Relaxed point defects in Ca3Sn2O7 (Cmc21)

Each is one defect in a periodic cell, named by the atoms that it adds and removes. Nearby atoms may have rearranged, and its site needn't be the most stable one. Unless it was free, the lattice is the bulk crystal's, which may come from another functional.

Sb in place of one Sn atom (Ca24O56SbSn15, atomic moments summing to 0.9 μB), relaxed in HSE06:
96
Lattice="0 0 11.4406 9.8305 2.7806 5.7203 0 11.1223 5.7203" pbc="T T T"
Sb 1.994 1.402 3.154
O 1.547 5.262 4.294
O 2.421 2.501 4.848
O 5.893 1.89 5.806
O 3.939 4.692 5.812
Sn 1.977 4.173 6.023
Sn 1.968 9.709 6.004
O 0.001 3.596 6.224
Ca 6.066 4.126 6.338
Ca 3.774 6.918 6.347
Ca 3.776 1.333 6.363
O 1.558 11.406 7.146
O 8.292 3.062 7.169
O 1.539 5.849 7.163
O 2.381 3.062 7.713
O 7.427 5.846 7.705
O 2.369 8.626 7.719
Ca 9.814 7.044 8.565
O 5.889 3.659 8.658
O 3.931 6.458 8.666
O 5.894 9.22 8.661
O 3.931 11.988 8.654
Sn 1.969 1.394 8.874
Sn 7.84 4.181 8.881
Sn 1.966 6.956 8.877
Sn 7.851 9.738 8.877
O 9.802 4.764 9.11
Ca 3.767 4.22 9.192
Ca 6.06 6.992 9.21
Ca 3.77 9.743 9.213
Ca 6.074 12.561 9.205
O 8.287 2.492 10.029
O 1.533 5.269 10.015
O 8.28 8.057 10.027
O 1.559 10.828 10.021
O 2.37 2.494 10.573
O 7.418 5.282 10.583
O 2.376 8.044 10.581
O 7.438 10.842 10.568
Ca 9.814 4.09 11.435
Ca 9.827 9.65 11.427
O 5.894 1.885 11.523
O 3.936 4.686 11.502
O 5.894 7.462 11.532
O 3.937 10.225 11.532
Sn 1.975 4.171 11.725
Sn 7.853 6.943 11.739
Sn 1.972 9.716 11.747
Sn 7.855 12.505 11.738
O 9.822 11.931 11.949
Ca 3.767 1.324 12.019
O 0.002 3.596 11.963
Ca 6.052 4.118 12.065
Ca 3.771 6.907 12.062
Ca 6.069 9.686 12.065
O 8.279 3.065 12.886
O 1.542 5.849 12.882
O 8.288 8.626 12.886
O 1.549 11.416 12.873
O 2.424 3.059 13.421
O 7.453 5.847 13.439
O 2.371 8.627 13.444
O 7.447 11.4 13.432
Ca 9.822 7.022 14.283
Ca 9.825 12.586 14.28
O 5.892 3.671 14.39
O 3.936 6.46 14.383
O 5.899 9.23 14.387
O 3.937 12.009 14.398
Sn 7.854 4.177 14.597
Sn 1.969 6.954 14.596
Sn 7.859 9.736 14.598
O 9.826 4.741 14.809
O 9.827 10.307 14.815
Ca 3.776 4.242 14.933
Ca 6.067 7.003 14.921
Ca 3.77 9.773 14.917
Ca 6.07 12.554 14.921
O 8.282 2.493 15.744
O 8.289 8.054 15.746
O 1.545 10.828 15.73
O 7.455 5.275 16.295
O 2.372 8.04 16.298
O 7.45 10.834 16.295
Ca 9.823 4.095 17.139
Ca 9.828 9.656 17.147
O 5.898 7.457 17.236
O 3.937 10.211 17.236
Sn 7.856 6.943 17.457
Sn 7.856 12.502 17.458
O 9.825 11.937 17.682
Ca 6.066 9.681 17.779
O 8.288 8.627 18.606
O 7.445 11.404 19.156
Ca 9.824 12.582 20.01
O 9.825 10.297 20.536

One interstitial H atom (Ca24HO56Sn16, charge +1), loosely relaxed in r2SCAN:
97
Lattice="0 0 11.4406 9.8305 2.7806 5.7203 0 11.1223 5.7203" pbc="T T T"
Sn 1.936 1.377 3.113
O 0.002 1.997 3.39
O 1.547 5.273 4.303
O 2.53 2.478 4.75
O 5.875 1.873 5.817
O 3.94 4.688 5.811
Sn 1.987 4.147 5.992
Sn 1.945 9.749 6.052
O 0.017 3.583 6.22
Ca 6.06 4.123 6.336
Ca 3.765 1.348 6.4
Ca 3.765 6.911 6.37
O 8.265 3.067 7.167
O 1.552 5.836 7.17
O 1.464 11.439 7.15
H 3.942 11.109 7.641
O 2.407 3.039 7.666
O 7.462 5.852 7.717
O 2.326 8.653 7.757
O 3.962 11.732 8.43
Ca 9.799 7.059 8.578
O 5.878 3.707 8.672
O 3.924 6.536 8.718
O 5.905 9.207 8.676
Sn 1.936 1.406 8.861
Sn 7.858 4.184 8.876
Sn 1.93 6.959 8.884
Sn 7.861 9.739 8.895
Ca 3.738 4.255 9.172
Ca 6.086 6.965 9.212
Ca 6.078 12.535 9.217
Ca 3.797 9.507 9.348
O 8.3 2.503 10.022
O 1.515 5.294 10.031
O 8.295 8.061 10.047
O 1.569 10.84 10.011
O 2.297 2.587 10.492
O 7.461 5.28 10.58
O 2.341 8.046 10.619
O 7.425 10.84 10.577
Ca 9.79 4.081 11.425
Ca 9.818 9.639 11.448
O 5.899 1.922 11.501
O 3.924 4.645 11.522
O 5.883 7.455 11.528
O 3.935 10.23 11.556
Sn 1.946 4.191 11.743
Sn 7.855 6.945 11.748
Sn 7.85 12.499 11.744
Ca 3.744 1.529 11.816
Sn 1.957 9.742 11.759
O 9.817 11.925 11.954
Ca 6.064 4.149 12.06
Ca 3.763 6.895 12.075
Ca 6.069 9.69 12.094
O 8.271 3.071 12.887
O 1.543 5.851 12.91
O 8.286 8.616 12.909
O 1.538 11.436 12.872
O 2.484 2.988 13.379
O 7.425 5.838 13.433
O 7.443 11.394 13.438
O 2.358 8.667 13.475
Ca 9.822 7.028 14.284
Ca 9.827 12.579 14.293
O 5.867 3.64 14.393
O 3.938 6.486 14.392
O 5.878 9.246 14.42
O 3.924 12.038 14.488
Sn 7.832 4.171 14.598
Sn 1.976 6.983 14.62
Sn 7.847 9.737 14.622
O 9.801 4.741 14.792
O 0.004 7.535 14.847
O 9.807 10.314 14.829
Ca 3.758 4.256 14.904
Ca 6.063 7.007 14.938
Ca 6.086 12.584 14.903
Ca 3.76 9.787 14.975
O 8.264 2.483 15.744
O 8.286 8.048 15.754
O 1.551 10.852 15.765
O 7.453 5.274 16.303
O 2.435 8.109 16.315
O 7.443 10.844 16.311
Ca 9.776 4.115 17.126
Ca 9.829 9.677 17.164
O 5.885 7.46 17.263
Sn 7.854 6.954 17.465
O 3.916 10.335 17.455
Sn 7.85 12.514 17.46
O 9.829 6.381 17.708
O 9.822 11.958 17.688
Ca 6.079 9.692 17.805
O 8.297 8.637 18.62
O 7.44 11.407 19.163
Ca 9.824 12.588 20.025

One interstitial H atom (Ca24HO56Sn16, charge -1), relaxed in r2SCAN:
97
Lattice="0 0 11.4406 9.8305 2.7806 5.7203 0 11.1223 5.7203" pbc="T T T"
Sn 1.969 1.35 3.156
O 0.009 1.924 3.373
O 1.498 5.263 4.273
O 2.328 2.42 4.868
O 3.908 4.657 5.562
Ca 0.062 6.839 5.694
O 5.857 1.897 5.81
Sn 2.005 4.139 5.969
Sn 1.953 9.695 6.012
O 0.029 3.625 6.243
Ca 3.752 1.296 6.326
Ca 5.973 4.177 6.39
Ca 3.81 6.856 6.362
O 8.294 3.042 7.164
O 1.701 5.841 7.197
O 1.52 11.377 7.157
H 4.998 5.625 7.629
O 2.476 3.067 7.689
O 7.616 5.865 7.745
O 2.345 8.614 7.733
Ca 9.792 6.988 8.521
O 5.886 9.196 8.652
O 3.929 11.946 8.674
O 5.929 3.587 8.762
Sn 1.992 1.406 8.869
Sn 7.869 4.146 8.88
Sn 1.898 6.995 8.943
Sn 7.839 9.73 8.882
O 0.006 1.963 9.084
Ca 3.823 4.407 9.127
Ca 6.06 6.944 9.129
Ca 3.77 9.679 9.228
Ca 6.033 12.573 9.201
O 3.846 6.805 9.32
O 8.297 2.468 10.04
O 1.506 5.245 10.003
O 8.303 8.055 10.02
O 1.527 10.793 10.02
O 2.391 2.472 10.563
O 7.495 5.264 10.584
O 7.382 10.849 10.557
O 2.028 8.025 10.735
Ca 9.811 4.118 11.418
O 3.928 4.63 11.545
O 5.919 7.439 11.535
O 3.894 10.13 11.539
O 5.857 1.867 11.55
Sn 1.961 4.141 11.704
Sn 7.871 6.953 11.723
Sn 7.819 12.501 11.734
Ca 3.747 6.911 11.837
Sn 1.893 9.741 11.775
O 9.8 11.91 11.93
Ca 6.066 4.117 12.018
Ca 3.736 1.321 12.066
Ca 6.048 9.665 12.054
O 8.251 3.094 12.877
O 1.502 5.807 12.88
O 8.321 8.637 12.873
O 1.511 11.449 12.873
O 2.358 3.007 13.405
O 7.491 5.868 13.443
O 7.403 11.395 13.424
O 2.243 8.706 13.52
O 5.877 3.692 14.343
O 3.913 6.516 14.279
Ca 9.815 7.013 14.279
Ca -0.001 9.803 14.317
Ca 9.808 12.595 14.265
O 5.876 9.211 14.363
O 3.928 11.933 14.361
Sn 7.847 4.182 14.595
Sn 1.948 6.953 14.559
Sn 7.828 9.726 14.589
Ca 3.739 4.269 14.766
O 9.771 10.317 14.777
Ca 6.033 6.977 14.883
Ca 3.754 9.72 14.932
Ca 6.03 12.512 14.948
O 8.266 2.491 15.739
O 8.284 8.044 15.72
O 1.529 10.841 15.759
O 7.421 5.258 16.302
O 2.356 8.005 16.315
O 7.417 10.831 16.29
Ca 9.817 4.075 17.134
O 5.902 7.489 17.188
Ca 9.804 9.692 17.162
O 3.92 10.197 17.25
Sn 7.852 6.942 17.435
Sn 7.82 12.508 17.475
O 9.829 6.359 17.614
Ca 6.055 9.695 17.793
O 9.747 11.966 17.751
O 8.27 8.63 18.593
O 7.389 11.395 19.162
O 9.8 10.306 20.545

One interstitial H atom (Ca60HO140Sn40, atomic moments summing to 0.7 μB), relaxed in r2SCAN:
241
Lattice="9.8305 2.7806 11.4406 -9.8305 2.7806 11.4406 0 -11.1223 11.4406" pbc="T T T"
Ca 0.008 -1.318 2.839
O -1.521 -0.297 4.31
O 1.551 -0.296 4.303
Ca -0.001 -4.248 5.701
Ca 0.008 1.31 5.705
Sn -1.962 -1.4 6.02
Sn 1.977 -1.403 6.017
O 0.007 -1.974 6.241
Ca -3.757 1.342 6.338
Ca 3.768 1.342 6.342
O -1.534 0.286 7.165
O 1.545 0.282 7.163
O -2.37 -2.494 7.72
O 2.387 -2.498 7.716
Ca 0.002 -6.876 8.567
Ca 0.004 -1.318 8.564
O -3.935 0.892 8.667
O 3.943 0.89 8.667
Sn -1.966 -4.166 8.876
Sn 1.977 -4.166 8.874
Sn -1.967 1.395 8.876
Sn 1.974 1.393 8.875
O 0.006 -3.596 9.094
O 0.003 1.964 9.094
Ca -3.762 -1.348 9.2
Ca 3.771 -1.349 9.204
Ca -6.061 1.433 9.199
Ca 6.065 1.434 9.207
O -1.532 -5.849 10.021
O 1.55 -5.85 10.019
O -1.536 -0.288 10.023
O 1.544 -0.292 10.023
O -2.373 -3.065 10.575
O 2.385 -3.068 10.575
O -2.373 2.494 10.578
O 2.374 2.487 10.576
Ca 0.004 -9.804 11.422
Ca 0.008 -4.248 11.419
Ca 0.004 1.315 11.42
O -3.936 -0.895 11.528
O 3.943 -0.894 11.53
O -5.887 1.886 11.525
O 5.895 1.885 11.533
Sn -1.967 -6.956 11.735
Sn 1.98 -6.959 11.734
Sn -1.966 -1.395 11.735
Sn 1.976 -1.399 11.736
Sn -7.854 1.382 11.734
Sn 7.862 1.384 11.737
O 0.011 -7.522 11.936
O 0.005 -1.968 11.955
Ca -3.757 -4.204 12.061
Ca 3.769 -4.215 12.062
Ca -6.062 -1.436 12.062
Ca 6.069 -1.432 12.062
Ca -3.762 1.345 12.06
Ca 3.77 1.345 12.062
O -1.536 -5.266 12.879
O 1.544 -5.275 12.882
O -1.535 0.29 12.88
O 1.544 0.29 12.881
O -8.284 3.067 12.88
O 8.302 3.065 12.883
O 2.381 -8.06 13.434
O -2.371 -2.488 13.436
O 2.381 -2.496 13.437
O -7.447 0.281 13.435
O 7.459 0.283 13.435
O -2.373 3.067 13.437
O 2.397 3.074 13.434
O -2.301 -8.043 13.458
Ca -0.009 -6.894 14.272
Ca 0.005 -1.311 14.281
O -3.928 -4.658 14.388
O 3.941 -4.669 14.39
O -5.889 -1.898 14.387
O 5.893 -1.882 14.39
O -3.936 0.89 14.386
O 3.941 0.891 14.391
Sn -1.958 -9.738 14.601
Sn 1.981 -9.731 14.597
Sn -1.96 -4.156 14.593
Sn 1.973 -4.168 14.595
Sn -7.855 -1.389 14.596
Sn 7.862 -1.385 14.595
Sn -1.968 1.395 14.594
Sn 1.976 1.4 14.592
O 0.014 -9.17 14.824
O 0.006 -3.589 14.813
O 0.005 1.967 14.811
Ca -3.713 -6.888 14.923
Ca 3.766 -6.91 14.923
Ca -6.058 -4.139 14.927
Ca 6.063 -4.122 14.925
Ca -3.765 -1.35 14.922
Ca 3.766 -1.348 14.925
Ca -6.061 1.428 14.924
Ca 6.071 1.41 14.935
O 1.539 -5.855 15.738
O -1.536 -5.844 15.744
O -8.29 -3.072 15.742
O 8.288 -3.068 15.744
O -1.537 -0.287 15.742
O 1.544 -0.284 15.743
O -2.369 -8.63 16.298
O 2.389 -8.629 16.295
O -2.375 -3.064 16.295
O 2.38 -3.067 16.294
O -7.447 -0.293 16.296
O 7.458 -0.289 16.298
O -2.375 2.493 16.295
O 2.386 2.5 16.292
Ca 0.002 -4.248 17.139
Ca 0.004 1.314 17.139
O -3.929 -6.453 17.249
O -5.89 -3.684 17.249
O -3.937 -0.894 17.247
O -5.886 1.883 17.25
O 3.941 -6.453 17.254
O 5.891 -3.668 17.252
O 3.941 -0.891 17.252
O 5.898 1.879 17.26
Sn -1.964 -6.96 17.461
Sn 1.973 -6.96 17.453
Sn -7.862 -4.177 17.459
Sn 7.855 -4.176 17.46
Sn -1.968 -1.396 17.455
Sn 1.973 -1.396 17.455
Sn -1.971 4.163 17.458
Sn 1.97 4.164 17.458
O 0.004 -7.532 17.676
O 0.002 -1.967 17.673
O 0.001 3.593 17.676
Ca -6.06 -6.995 17.766
Ca 6.067 -6.997 17.787
Ca -3.758 -4.215 17.78
Ca 3.766 -4.212 17.782
Ca -6.061 -1.44 17.78
Ca 6.068 -1.429 17.786
Ca -3.761 1.344 17.783
Ca 3.769 1.348 17.785
O -1.534 -5.274 18.604
O 1.542 -5.275 18.6
O -8.289 -2.491 18.6
O 8.291 -2.492 18.603
O -1.537 0.289 18.601
O 1.543 0.29 18.601
O -2.372 -8.057 19.16
O 2.376 -8.062 19.152
O -7.453 -5.274 19.157
O 7.451 -5.274 19.161
O -2.376 -2.494 19.155
O 2.376 -2.491 19.156
O -2.378 3.067 19.157
O 2.377 3.067 19.157
Ca -0.001 -6.879 20.003
Ca 0.001 -1.312 20
Ca -0.001 4.247 20.006
O -5.889 -7.452 20.098
O 5.894 -7.45 20.108
O -3.935 -4.67 20.106
O 3.939 -4.657 20.106
O -5.886 -1.892 20.104
O 5.895 -1.884 20.109
O -3.936 0.889 20.108
O 3.941 0.892 20.11
Sn -7.855 -6.946 20.313
Sn 7.859 -6.945 20.319
Sn -1.968 -4.165 20.315
Sn 1.969 -4.164 20.312
Sn -1.97 1.396 20.315
Sn 1.972 1.396 20.316
O 0 -3.589 20.534
O 0.001 1.967 20.535
Ca -3.765 -6.91 20.639
Ca 3.764 -6.902 20.62
Ca -6.06 -4.13 20.64
Ca 6.065 -4.123 20.646
Ca -3.764 -1.349 20.641
Ca 3.769 -1.349 20.643
O -8.285 -8.631 21.461
O 8.293 -8.629 21.464
O -1.54 -5.849 21.464
O 1.525 -5.844 21.461
O -1.538 -0.289 21.464
O 1.541 -0.288 21.465
O -7.442 -5.849 22.013
O 7.451 -5.85 22.024
O -2.378 -3.068 22.015
O 2.378 -3.066 22.014
O -2.377 2.495 22.016
O 2.382 2.492 22.016
O 3.924 -6.451 22.907
Ca 0.004 -4.249 22.858
Ca -0.001 1.317 22.862
O -3.937 -6.456 22.967
O -5.885 -3.672 22.965
O 5.9 -3.654 22.963
O -3.937 -0.891 22.967
O 3.938 -0.899 22.973
Sn -1.969 -6.957 23.177
Sn 1.972 -6.96 23.169
Sn -1.971 -1.4 23.177
Sn 1.969 -1.398 23.178
O 0.004 -7.524 23.402
O 0 -1.972 23.4
O 0.005 3.593 23.393
Ca -6.062 -6.997 23.502
Ca 6.053 -6.991 23.509
Ca -3.764 -4.217 23.496
Ca 3.766 -4.202 23.49
O -1.531 -5.273 24.326
O 1.569 -5.267 24.329
O -1.538 0.285 24.323
O 1.538 0.286 24.322
H 4.957 -5.498 24.891
O -2.386 -2.495 24.877
O 2.379 -2.501 24.878
Ca -0.005 -6.88 25.728
Ca -0.009 -1.301 25.722
O -5.886 -7.458 25.827
O -3.943 -4.677 25.822
O 5.914 -7.491 25.861
O 3.93 -4.594 25.957
Sn -1.982 -4.165 26.036
Sn 1.931 -4.152 26.045
O -0.019 -3.581 26.26
O 0.004 1.962 26.254
Ca -3.766 -6.915 26.365
Ca 3.779 -6.918 26.385
O -1.541 -5.845 27.186
O 1.537 -5.849 27.181
O -2.387 -3.066 27.738
O 2.351 -3.068 27.748
Ca -0.008 -4.238 28.597
O -3.938 -6.456 28.689
O 3.941 -6.462 28.698
O -0.005 -1.962 29.122
O -1.541 -5.275 30.046
O 1.538 -5.273 30.041
O 0.002 -3.596 31.974
